Relaxed structures from a DFT study of CH4 adsorbed on bare GaN(10-10)

They can include metastable forms and reference structures, such as a clean host or a free molecule. Learned potentials proposed many of the starting structures, and made any amorphous part.

A slab (CGa48H4N48), relaxed in r2SCAN+rVV10 with the first 48 atoms held:
101
Lattice="10.8451 0 0 -4.9375 9.0948 0 0 0 26" pbc="T T F"
N 8.517 0.959 5
N 0.464 2.475 5
N 3.256 3.991 5
N 6.048 5.507 5
N -2.005 7.022 5
N 0.787 8.538 5
Ga 1.319 0.9 5.248
Ga 4.111 2.416 5.248
Ga 6.903 3.932 5.249
Ga -1.15 5.448 5.248
Ga 1.642 6.963 5.248
Ga 4.434 8.479 5.248
Ga 6.825 0.746 5.797
Ga -1.228 2.262 5.797
Ga 1.564 3.777 5.797
Ga 4.356 5.293 5.797
Ga -3.697 6.809 5.797
Ga -0.904 8.325 5.797
N 3.105 0.939 5.881
N 5.897 2.455 5.882
N -2.155 3.97 5.882
N 0.637 5.486 5.881
N 3.429 7.002 5.881
N -4.624 8.518 5.881
N 7.118 0.207 7.729
N -0.935 1.723 7.729
N 1.857 3.238 7.729
N 4.649 4.754 7.729
N -3.404 6.27 7.729
N -0.612 7.786 7.729
Ga -0.011 0.02 7.779
Ga 2.781 1.536 7.779
Ga 5.574 3.052 7.779
Ga -2.48 4.567 7.779
Ga 0.313 6.083 7.779
Ga 3.105 7.599 7.779
N 1.699 0.199 8.649
Ga 8.215 1.515 8.622
N 4.491 1.715 8.649
Ga 0.163 3.03 8.622
N 7.283 3.232 8.65
Ga 2.955 4.546 8.622
N -0.769 4.747 8.649
Ga 5.747 6.062 8.622
N 2.023 6.262 8.649
Ga -2.306 7.577 8.622
N 4.815 7.778 8.649
Ga 0.486 9.093 8.622
Ga 1.397 0.756 10.508
N 8.518 0.956 10.479
Ga 4.189 2.272 10.508
N 0.466 2.472 10.48
Ga 6.98 3.79 10.509
N 3.258 3.988 10.48
Ga -1.072 5.305 10.507
N 6.051 5.506 10.481
Ga 1.72 6.821 10.508
N -2.003 7.019 10.479
Ga 4.513 8.335 10.508
N 0.787 8.535 10.481
Ga 6.807 0.778 11.346
Ga -1.246 2.294 11.345
Ga 1.547 3.811 11.345
Ga 4.339 5.327 11.346
N 3.092 0.965 11.399
N 5.884 2.481 11.402
N -2.169 3.996 11.4
N 0.623 5.512 11.4
Ga -3.711 6.843 11.353
N 3.415 7.028 11.402
Ga -0.925 8.356 11.353
N -4.638 8.543 11.399
N 7.132 0.182 13.243
N 9.922 1.697 13.241
N 1.872 3.214 13.241
N 4.662 4.729 13.243
N -3.387 6.249 13.245
N -0.603 7.76 13.245
Ga 2.795 1.502 13.331
Ga 5.589 3.021 13.335
Ga -2.465 4.539 13.329
Ga 0.329 6.055 13.329
Ga 3.123 7.57 13.335
Ga -4.927 9.085 13.331
Ga 5.343 0.142 13.869
Ga 8.136 1.662 13.871
Ga 0.085 3.173 13.867
Ga 2.875 4.693 13.871
Ga 5.67 6.207 13.869
Ga -2.383 7.721 13.914
N 1.695 0.208 14.135
N 4.489 1.716 14.132
N 7.282 3.236 14.133
N -0.769 4.747 14.129
N 2.02 6.267 14.133
N 4.816 7.781 14.132
H -1.628 6.344 15.86
H -3.087 7.18 16.538
H -1.521 8.02 16.545
C -2.008 7.047 16.612
H -1.775 6.604 17.58

A slab (CGa48H4N48), relaxed in r2SCAN+rVV10 with the first 48 atoms held:
101
Lattice="10.8451 0 0 -4.9375 9.0948 0 0 0 26" pbc="T T F"
N 8.517 0.959 5
N 0.464 2.475 5
N 3.256 3.991 5
N 6.048 5.507 5
N -2.005 7.022 5
N 0.787 8.538 5
Ga 1.319 0.9 5.248
Ga 4.111 2.416 5.248
Ga 6.903 3.932 5.249
Ga -1.15 5.448 5.248
Ga 1.642 6.963 5.248
Ga 4.434 8.479 5.248
Ga 6.825 0.746 5.797
Ga -1.228 2.262 5.797
Ga 1.564 3.777 5.797
Ga 4.356 5.293 5.797
Ga -3.697 6.809 5.797
Ga -0.904 8.325 5.797
N 3.105 0.939 5.881
N 5.897 2.455 5.882
N -2.155 3.97 5.882
N 0.637 5.486 5.881
N 3.429 7.002 5.881
N -4.624 8.518 5.881
N 7.118 0.207 7.729
N -0.935 1.723 7.729
N 1.857 3.238 7.729
N 4.649 4.754 7.729
N -3.404 6.27 7.729
N -0.612 7.786 7.729
Ga -0.011 0.02 7.779
Ga 2.781 1.536 7.779
Ga 5.574 3.052 7.779
Ga -2.48 4.567 7.779
Ga 0.313 6.083 7.779
Ga 3.105 7.599 7.779
N 1.699 0.199 8.649
Ga 8.215 1.515 8.622
N 4.491 1.715 8.649
Ga 0.163 3.03 8.622
N 7.283 3.232 8.65
Ga 2.955 4.546 8.622
N -0.769 4.747 8.649
Ga 5.747 6.062 8.622
N 2.023 6.262 8.649
Ga -2.306 7.577 8.622
N 4.815 7.778 8.649
Ga 0.486 9.093 8.622
Ga 1.397 0.756 10.508
N 8.517 0.956 10.479
Ga 4.189 2.272 10.508
N 0.465 2.472 10.48
Ga 6.98 3.79 10.509
N 3.258 3.988 10.48
Ga -1.072 5.305 10.508
N 6.05 5.505 10.48
Ga 1.72 6.821 10.508
N -2.003 7.02 10.48
Ga 4.513 8.335 10.508
N 0.786 8.535 10.482
Ga 6.806 0.778 11.347
Ga -1.246 2.294 11.345
Ga 1.547 3.811 11.345
Ga 4.339 5.327 11.346
N 3.092 0.964 11.399
N 5.884 2.481 11.402
N -2.17 3.996 11.4
N 0.623 5.512 11.399
Ga -3.712 6.843 11.351
N 3.414 7.028 11.402
Ga -0.925 8.355 11.354
N -4.638 8.543 11.399
N 7.131 0.182 13.244
N 9.921 1.697 13.241
N 1.873 3.214 13.24
N 4.663 4.73 13.243
N -3.389 6.248 13.241
Ga 2.795 1.502 13.33
Ga 5.589 3.022 13.335
Ga -2.464 4.539 13.329
Ga 0.33 6.054 13.328
Ga 3.122 7.57 13.335
N -0.604 7.759 13.251
Ga -4.928 9.086 13.33
Ga 5.342 0.142 13.873
Ga 8.135 1.662 13.872
Ga 0.086 3.171 13.866
Ga 2.875 4.693 13.871
Ga 5.67 6.208 13.87
Ga -2.387 7.718 13.912
N 1.695 0.209 14.134
N 4.489 1.717 14.131
N 7.282 3.236 14.135
N -0.767 4.745 14.125
N 2.02 6.266 14.133
N 4.816 7.782 14.131
H -1.663 6.289 15.868
H -2.727 7.698 16.375
C -2.362 6.694 16.609
H -3.206 6.01 16.687
H -1.836 6.742 17.561

A slab (CGa48H4N48), relaxed in r2SCAN+rVV10 with the first 48 atoms held:
101
Lattice="10.8451 0 0 -4.9375 9.0948 0 0 0 26" pbc="T T F"
N 8.517 0.959 5
N 0.464 2.475 5
N 3.256 3.991 5
N 6.048 5.507 5
N -2.005 7.022 5
N 0.787 8.538 5
Ga 1.319 0.9 5.248
Ga 4.111 2.416 5.248
Ga 6.903 3.932 5.249
Ga -1.15 5.448 5.248
Ga 1.642 6.963 5.248
Ga 4.434 8.479 5.248
Ga 6.825 0.746 5.797
Ga -1.228 2.262 5.797
Ga 1.564 3.777 5.797
Ga 4.356 5.293 5.797
Ga -3.697 6.809 5.797
Ga -0.904 8.325 5.797
N 3.105 0.939 5.881
N 5.897 2.455 5.882
N -2.155 3.97 5.882
N 0.637 5.486 5.881
N 3.429 7.002 5.881
N -4.624 8.518 5.881
N 7.118 0.207 7.729
N -0.935 1.723 7.729
N 1.857 3.238 7.729
N 4.649 4.754 7.729
N -3.404 6.27 7.729
N -0.612 7.786 7.729
Ga -0.011 0.02 7.779
Ga 2.781 1.536 7.779
Ga 5.574 3.052 7.779
Ga -2.48 4.567 7.779
Ga 0.313 6.083 7.779
Ga 3.105 7.599 7.779
N 1.699 0.199 8.649
Ga 8.215 1.515 8.622
N 4.491 1.715 8.649
Ga 0.163 3.03 8.622
N 7.283 3.232 8.65
Ga 2.955 4.546 8.622
N -0.769 4.747 8.649
Ga 5.747 6.062 8.622
N 2.023 6.262 8.649
Ga -2.306 7.577 8.622
N 4.815 7.778 8.649
Ga 0.486 9.093 8.622
Ga 1.397 0.756 10.508
N 8.517 0.956 10.48
Ga 4.189 2.272 10.509
N 0.465 2.472 10.48
Ga 6.98 3.79 10.509
N 3.258 3.988 10.48
Ga -1.072 5.305 10.508
N 6.05 5.505 10.48
Ga 1.72 6.821 10.508
N -2.003 7.02 10.479
Ga 4.513 8.336 10.508
N 0.786 8.535 10.482
Ga 6.806 0.778 11.347
Ga -1.246 2.294 11.345
Ga 1.547 3.811 11.346
Ga 4.339 5.327 11.346
Ga -3.712 6.843 11.35
N 3.092 0.964 11.4
N 5.884 2.481 11.402
N -2.17 3.996 11.4
N 0.623 5.513 11.399
N 3.415 7.028 11.402
Ga -0.925 8.355 11.354
N -4.638 8.544 11.399
N 7.131 0.183 13.245
N 9.921 1.697 13.241
N 1.872 3.214 13.241
N 4.663 4.73 13.243
N -3.39 6.248 13.238
Ga 2.795 1.503 13.331
Ga 5.589 3.022 13.335
Ga -2.464 4.54 13.329
Ga 0.33 6.054 13.329
Ga 3.123 7.57 13.335
N -0.604 7.759 13.252
Ga -4.928 9.086 13.331
Ga 5.342 0.143 13.873
Ga 8.135 1.663 13.872
Ga 0.086 3.172 13.866
Ga 2.875 4.693 13.871
Ga 5.67 6.208 13.87
Ga -2.389 7.718 13.907
N 1.695 0.208 14.135
N 4.489 1.718 14.131
N 7.282 3.238 14.136
N -0.768 4.746 14.126
N 2.021 6.266 14.133
N 4.816 7.782 14.132
H -1.709 6.364 15.922
H -3.043 7.535 16.368
H 7.595 5.765 16.531
C -2.543 6.591 16.596
H -2.141 6.656 17.606

A slab (CGa48H4N48), relaxed in r2SCAN+rVV10 with the first 48 atoms held:
101
Lattice="10.8451 0 0 -4.9375 9.0948 0 0 0 26" pbc="T T F"
N 8.517 0.959 5
N 0.464 2.475 5
N 3.256 3.991 5
N 6.048 5.507 5
N -2.005 7.022 5
N 0.787 8.538 5
Ga 1.319 0.9 5.248
Ga 4.111 2.416 5.248
Ga 6.903 3.932 5.249
Ga -1.15 5.448 5.248
Ga 1.642 6.963 5.248
Ga 4.434 8.479 5.248
Ga 6.825 0.746 5.797
Ga -1.228 2.262 5.797
Ga 1.564 3.777 5.797
Ga 4.356 5.293 5.797
Ga -3.697 6.809 5.797
Ga -0.904 8.325 5.797
N 3.105 0.939 5.881
N 5.897 2.455 5.882
N -2.155 3.97 5.882
N 0.637 5.486 5.881
N 3.429 7.002 5.881
N -4.624 8.518 5.881
N 7.118 0.207 7.729
N -0.935 1.723 7.729
N 1.857 3.238 7.729
N 4.649 4.754 7.729
N -3.404 6.27 7.729
N -0.612 7.786 7.729
Ga -0.011 0.02 7.779
Ga 2.781 1.536 7.779
Ga 5.574 3.052 7.779
Ga -2.48 4.567 7.779
Ga 0.313 6.083 7.779
Ga 3.105 7.599 7.779
N 1.699 0.199 8.649
Ga 8.215 1.515 8.622
N 4.491 1.715 8.649
Ga 0.163 3.03 8.622
N 7.283 3.232 8.65
Ga 2.955 4.546 8.622
N -0.769 4.747 8.649
Ga 5.747 6.062 8.622
N 2.023 6.262 8.649
Ga -2.306 7.577 8.622
N 4.815 7.778 8.649
Ga 0.486 9.093 8.622
Ga 1.397 0.756 10.508
N 8.518 0.956 10.479
Ga 4.189 2.272 10.508
N 0.465 2.472 10.48
Ga 6.98 3.79 10.509
N 3.258 3.988 10.48
Ga -1.072 5.305 10.508
N 6.051 5.506 10.481
Ga 1.72 6.821 10.508
N -2.003 7.02 10.479
Ga 4.513 8.335 10.508
N 0.787 8.535 10.481
Ga 6.807 0.778 11.346
Ga -1.246 2.294 11.345
Ga 1.547 3.811 11.345
Ga 4.339 5.327 11.346
N 3.092 0.965 11.399
N 5.884 2.481 11.402
N -2.169 3.996 11.4
N 0.623 5.512 11.4
Ga -3.711 6.843 11.353
N 3.414 7.028 11.402
Ga -0.925 8.356 11.353
N -4.638 8.543 11.399
N 7.132 0.182 13.243
N 9.922 1.698 13.241
N 1.871 3.215 13.241
N 4.662 4.729 13.243
N -3.387 6.249 13.245
N -0.603 7.761 13.245
Ga 2.794 1.502 13.331
Ga 5.588 3.021 13.335
Ga -2.465 4.539 13.329
Ga 0.328 6.056 13.329
Ga 3.122 7.57 13.335
Ga -4.928 9.086 13.331
Ga 5.343 0.142 13.869
Ga 8.135 1.662 13.871
Ga 0.085 3.174 13.868
Ga 2.874 4.693 13.871
Ga 5.67 6.207 13.869
Ga -2.384 7.721 13.914
N 1.694 0.209 14.135
N 4.489 1.716 14.132
N 7.282 3.236 14.133
N -0.77 4.747 14.129
N 2.019 6.267 14.133
N 4.816 7.781 14.132
H -1.638 6.343 15.861
H -3.104 7.162 16.544
H -1.551 8.026 16.534
C -2.023 7.046 16.611
H -1.776 6.614 17.581
